Relaxed structures from a DFT study of cyclo[CH2CH2CH2CH2CH2CH] adsorbed on Si-terminated Mo5Si3(110)

They can include metastable forms and reference structures, such as a clean host or a free molecule. Learned potentials proposed many of the starting structures, and made any amorphous part.

A slab (C6H11Mo30Si24), relaxed in rev-vdW-DF2 with the first 21 atoms held:
71
Lattice="10.0396 0 0 -0.743 10.012 0 0 0 25" pbc="T T F"
Si 9.141 0.834 6
Si 7.344 2.503 6
Si 5.547 4.172 6
Si 3.75 5.84 6
Si 1.953 7.509 6
Si 0.156 9.178 6
Mo 6.842 0.161 7.01
Mo 1.4 1.508 7.01
Mo 3.248 3.498 7.01
Mo 7.846 4.845 7.01
Mo -0.346 6.835 7.01
Mo 4.251 8.183 7.01
Si 4.121 0.834 7.129
Si 0.527 4.172 7.129
Si 6.973 7.509 7.129
Mo 8.93 2.409 8.058
Mo 5.758 2.597 8.058
Mo 5.335 5.746 8.058
Mo 2.164 5.935 8.058
Mo 1.741 9.083 8.058
Mo 8.61 9.272 8.058
Mo 4.996 0.005 9.425
Si 0.774 0.84 9.377
Si 7.467 0.83 9.378
Mo 3.247 1.662 9.425
Mo 1.407 3.354 9.426
Si 3.88 4.2 9.381
Si 7.204 4.189 9.382
Mo -0.354 4.985 9.44
Mo 7.853 6.694 9.44
Si 0.294 7.489 9.382
Si 3.619 7.483 9.383
Mo 6.093 8.326 9.424
Mo 8.944 2.424 10.726
Mo 5.749 2.564 10.708
Mo 1.746 9.117 10.7
Mo 8.593 9.255 10.724
Mo 5.351 5.78 10.798
Mo 2.15 5.902 10.801
Mo 6.835 0.147 11.738
Mo 1.406 1.518 11.736
Mo 3.235 3.436 11.702
Mo 7.868 4.85 11.732
Mo -0.362 6.831 11.736
Mo 4.264 8.229 11.712
Si 4.123 0.828 11.846
Si 0.535 4.163 11.852
Si 6.965 7.516 11.852
Si 7.346 2.498 12.75
Si 5.542 4.099 12.713
Si 1.968 7.597 12.713
Si 0.15 9.181 12.746
Si 9.14 0.833 12.754
Si 3.745 5.819 12.874
C 3.706 5.857 14.817
H 5.176 7.467 14.934
H 2.87 6.55 15.042
H 2.449 4.091 15.073
H 5.856 5.842 15.117
H 4.182 3.78 15.231
C 4.99 6.478 15.389
C 3.388 4.51 15.479
C 4.912 6.6 16.916
C 3.301 4.657 17.003
H 4.123 7.33 17.176
H 2.448 5.312 17.258
H 5.86 7.005 17.306
H 5.425 4.553 17.389
H 3.095 3.675 17.46
C 4.591 5.255 17.572
H 4.511 5.372 18.664

A slab (C6H11Mo30Si24), relaxed in rev-vdW-DF2 with the first 21 atoms held:
71
Lattice="10.0396 0 0 -0.743 10.012 0 0 0 25" pbc="T T F"
Si 9.141 0.834 6
Si 7.344 2.503 6
Si 5.547 4.172 6
Si 3.75 5.84 6
Si 1.953 7.509 6
Si 0.156 9.178 6
Mo 6.842 0.161 7.01
Mo 1.4 1.508 7.01
Mo 3.248 3.498 7.01
Mo 7.846 4.845 7.01
Mo -0.346 6.835 7.01
Mo 4.251 8.183 7.01
Si 4.121 0.834 7.129
Si 0.527 4.172 7.129
Si 6.973 7.509 7.129
Mo 8.93 2.409 8.058
Mo 5.758 2.597 8.058
Mo 5.335 5.746 8.058
Mo 2.164 5.935 8.058
Mo 1.741 9.083 8.058
Mo 8.61 9.272 8.058
Mo 4.999 0.017 9.44
Si 0.779 0.836 9.378
Si 7.45 0.849 9.382
Mo 3.242 1.65 9.424
Mo 1.419 3.36 9.425
Si 3.899 4.181 9.383
Si 7.193 4.163 9.381
Mo -0.362 4.982 9.424
Mo 7.853 6.691 9.426
Si 0.274 7.509 9.377
Si 3.647 7.496 9.382
Mo 6.096 8.327 9.44
Mo 8.963 2.421 10.708
Mo 2.132 5.927 10.701
Mo 1.757 9.101 10.724
Mo 8.596 9.256 10.726
Mo 5.725 2.579 10.796
Mo 5.368 5.762 10.8
Mo 6.84 0.137 11.732
Mo 1.415 1.516 11.737
Mo 3.205 3.482 11.713
Mo 7.908 4.863 11.701
Mo -0.354 6.829 11.736
Mo 4.255 8.198 11.736
Si 0.534 4.17 11.846
Si 4.115 0.84 11.852
Si 6.983 7.501 11.851
Si 9.148 0.832 12.749
Si 7.416 2.511 12.71
Si 3.666 5.818 12.715
Si 1.95 7.514 12.746
Si 0.157 9.179 12.754
Si 5.574 4.18 12.874
C 5.54 4.215 14.817
H 3.942 2.731 14.924
H 4.841 5.046 15.043
H 5.572 2.064 15.102
H 7.297 5.481 15.082
H 7.619 3.751 15.228
C 4.929 2.923 15.381
C 6.884 4.538 15.482
C 4.807 2.989 16.908
C 6.74 4.609 17.006
H 4.073 3.772 17.174
H 4.405 2.036 17.29
H 6.08 5.455 17.271
H 6.856 2.482 17.372
H 7.721 4.817 17.462
C 6.151 3.311 17.564
H 6.036 3.38 18.658

A slab (C6H11Mo30Si24), relaxed in rev-vdW-DF2 with the first 21 atoms held:
71
Lattice="10.0396 0 0 -0.743 10.012 0 0 0 25" pbc="T T F"
Si 9.141 0.834 6
Si 7.344 2.503 6
Si 5.547 4.172 6
Si 3.75 5.84 6
Si 1.953 7.509 6
Si 0.156 9.178 6
Mo 6.842 0.161 7.01
Mo 1.4 1.508 7.01
Mo 3.248 3.498 7.01
Mo 7.846 4.845 7.01
Mo -0.346 6.835 7.01
Mo 4.251 8.183 7.01
Si 4.121 0.834 7.129
Si 0.527 4.172 7.129
Si 6.973 7.509 7.129
Mo 8.93 2.409 8.058
Mo 5.758 2.597 8.058
Mo 5.335 5.746 8.058
Mo 2.164 5.935 8.058
Mo 1.741 9.083 8.058
Mo 8.61 9.272 8.058
Mo 5.011 0.024 9.424
Si 0.749 0.825 9.383
Si 7.496 0.843 9.381
Mo 3.23 1.646 9.425
Mo 1.407 3.355 9.424
Si 3.87 4.17 9.378
Si 7.239 4.157 9.382
Mo -0.351 4.989 9.44
Mo 7.849 6.691 9.44
Si 0.259 7.522 9.382
Si 3.632 7.508 9.377
Mo 6.092 8.326 9.426
Mo 5.726 2.586 10.707
Mo 5.349 5.762 10.726
Mo 2.148 5.917 10.724
Mo 1.774 9.091 10.701
Mo 8.963 2.427 10.797
Mo 8.578 9.256 10.801
Mo 6.782 0.143 11.702
Mo 1.445 1.524 11.712
Mo 3.235 3.49 11.737
Mo 7.849 4.869 11.732
Mo -0.349 6.819 11.736
Mo 4.26 8.189 11.736
Si 4.115 0.835 11.846
Si 0.534 4.165 11.852
Si 6.963 7.516 11.851
Si 7.272 2.493 12.712
Si 5.542 4.174 12.749
Si 1.957 7.504 12.746
Si 0.242 9.199 12.713
Si 3.749 5.839 12.754
Si 9.121 0.829 12.875
C 9.158 0.798 14.818
H 0.581 2.414 14.938
H 9.927 0.032 15.048
H 8.939 2.938 15.107
H 6.777 9.391 15.072
H 7.043 1.074 15.216
C 9.651 2.137 15.388
C 7.843 0.355 15.474
C 9.768 2.08 16.916
C 7.986 0.294 17
H 0.527 1.366 17.187
H 0.038 3.065 17.301
H 7.975 9.522 17.266
H 7.677 2.401 17.367
H 6.282 10.009 17.451
C 8.453 1.638 17.563
H 8.567 1.578 18.657

A slab (C6H11Mo30Si24), relaxed in rev-vdW-DF2 with the first 21 atoms held:
71
Lattice="10.0396 0 0 -0.743 10.012 0 0 0 25" pbc="T T F"
Si 9.141 0.834 6
Si 7.344 2.503 6
Si 5.547 4.172 6
Si 3.75 5.84 6
Si 1.953 7.509 6
Si 0.156 9.178 6
Mo 6.842 0.161 7.01
Mo 1.4 1.508 7.01
Mo 3.248 3.498 7.01
Mo 7.846 4.845 7.01
Mo -0.346 6.835 7.01
Mo 4.251 8.183 7.01
Si 4.121 0.834 7.129
Si 0.527 4.172 7.129
Si 6.973 7.509 7.129
Mo 8.93 2.409 8.058
Mo 5.758 2.597 8.058
Mo 5.335 5.746 8.058
Mo 2.164 5.935 8.058
Mo 1.741 9.083 8.058
Mo 8.61 9.272 8.058
Mo 4.996 0.007 9.424
Si 0.776 0.838 9.378
Si 7.469 0.828 9.377
Mo 3.246 1.663 9.425
Mo 1.406 3.354 9.424
Si 3.88 4.198 9.383
Si 7.206 4.191 9.382
Mo -0.353 4.987 9.44
Mo 7.853 6.696 9.44
Si 0.295 7.492 9.382
Si 3.619 7.481 9.381
Mo 6.092 8.326 9.426
Mo 8.946 2.425 10.724
Mo 5.754 2.564 10.7
Mo 1.751 9.116 10.709
Mo 8.594 9.257 10.726
Mo 5.35 5.779 10.799
Mo 2.149 5.9 10.797
Mo 6.836 0.151 11.736
Mo 1.407 1.522 11.737
Mo 3.235 3.453 11.712
Mo 7.861 4.85 11.736
Mo -0.369 6.83 11.733
Mo 4.265 8.244 11.702
Si 4.12 0.84 11.846
Si 0.533 4.165 11.851
Si 6.964 7.518 11.852
Si 7.349 2.5 12.746
Si 5.531 4.085 12.713
Si 1.956 7.58 12.712
Si 0.153 9.183 12.749
Si 9.142 0.836 12.754
Si 3.756 5.868 12.874
C 3.794 5.813 14.815
H 2.474 4.077 14.898
H 4.69 5.196 15.032
H 1.651 5.63 15.104
H 4.881 7.683 15.106
H 3.128 7.828 15.266
C 2.569 5.07 15.371
C 3.986 7.171 15.502
C 2.652 4.928 16.895
C 4.082 7.005 17.024
H 3.502 4.265 17.146
H 1.743 4.433 17.273
H 4.99 6.425 17.271
H 1.957 6.91 17.403
H 4.198 7.993 17.499
C 2.851 6.283 17.577
H 2.938 6.154 18.667

A slab (C6H11Mo30Si24), relaxed in rev-vdW-DF2 with the first 21 atoms held:
71
Lattice="10.0396 0 0 -0.743 10.012 0 0 0 25" pbc="T T F"
Si 9.141 0.834 6
Si 7.344 2.503 6
Si 5.547 4.172 6
Si 3.75 5.84 6
Si 1.953 7.509 6
Si 0.156 9.178 6
Mo 6.842 0.161 7.01
Mo 1.4 1.508 7.01
Mo 3.248 3.498 7.01
Mo 7.846 4.845 7.01
Mo -0.346 6.835 7.01
Mo 4.251 8.183 7.01
Si 4.121 0.834 7.129
Si 0.527 4.172 7.129
Si 6.973 7.509 7.129
Mo 8.93 2.409 8.058
Mo 5.758 2.597 8.058
Mo 5.335 5.746 8.058
Mo 2.164 5.935 8.058
Mo 1.741 9.083 8.058
Mo 8.61 9.272 8.058
Mo 4.999 0.017 9.44
Si 0.779 0.836 9.378
Si 7.449 0.849 9.382
Mo 3.241 1.651 9.424
Mo 1.419 3.36 9.425
Si 3.899 4.181 9.383
Si 7.192 4.163 9.381
Mo -0.363 4.982 9.424
Mo 7.853 6.692 9.426
Si 0.273 7.51 9.376
Si 3.647 7.497 9.382
Mo 6.096 8.328 9.44
Mo 8.962 2.421 10.708
Mo 2.131 5.928 10.7
Mo 1.757 9.102 10.724
Mo 8.595 9.256 10.726
Mo 5.726 2.58 10.797
Mo 5.367 5.763 10.8
Mo 6.839 0.138 11.732
Mo 1.414 1.517 11.737
Mo 3.204 3.482 11.713
Mo 7.907 4.863 11.701
Mo -0.355 6.829 11.736
Mo 4.255 8.199 11.736
Si 0.534 4.171 11.846
Si 4.114 0.841 11.852
Si 6.982 7.502 11.851
Si 9.146 0.832 12.749
Si 7.416 2.513 12.714
Si 3.663 5.819 12.712
Si 1.948 7.515 12.746
Si 0.156 9.179 12.754
Si 5.568 4.18 12.873
C 5.536 4.233 14.816
H 4.067 2.625 14.957
H 4.771 5.005 15.038
H 7.182 5.647 15.047
H 5.747 2.097 15.136
H 7.65 3.951 15.217
C 5.037 2.905 15.404
C 6.853 4.678 15.464
C 4.919 2.986 16.931
C 6.71 4.765 16.989
H 4.122 3.708 17.189
H 5.983 5.558 17.242
H 4.603 2.01 17.331
H 7.006 2.663 17.391
H 7.672 5.063 17.436
C 6.234 3.433 17.573
H 6.118 3.512 18.666
